Relaxed surfaces of ZrN (Fm-3m)

Miller indices refer to the conventional cell with roughly a = 4.6 Å. A slab's termination, or an adsorbate's site, needn't be the most stable one. Unless it was free, the lattice is the bulk crystal's, which may come from another functional.

A (100) slab (7 N and 7 Zr atoms), relaxed in r2SCAN:
14
Lattice="3.2428 0 0 0 3.2428 0 0 0 28.758" pbc="T T F"
N 1.621 1.621 7.449
Zr 0 0 7.616
N 0 0 9.775
Zr 1.621 1.621 9.81
Zr 0 0 12.069
N 1.621 1.621 12.106
N 0 0 14.379
Zr 1.621 1.621 14.379
Zr 0 0 16.689
N 1.621 1.621 16.652
Zr 1.621 1.621 18.948
N 0 0 18.983
Zr 0 0 21.142
N 1.621 1.621 21.309
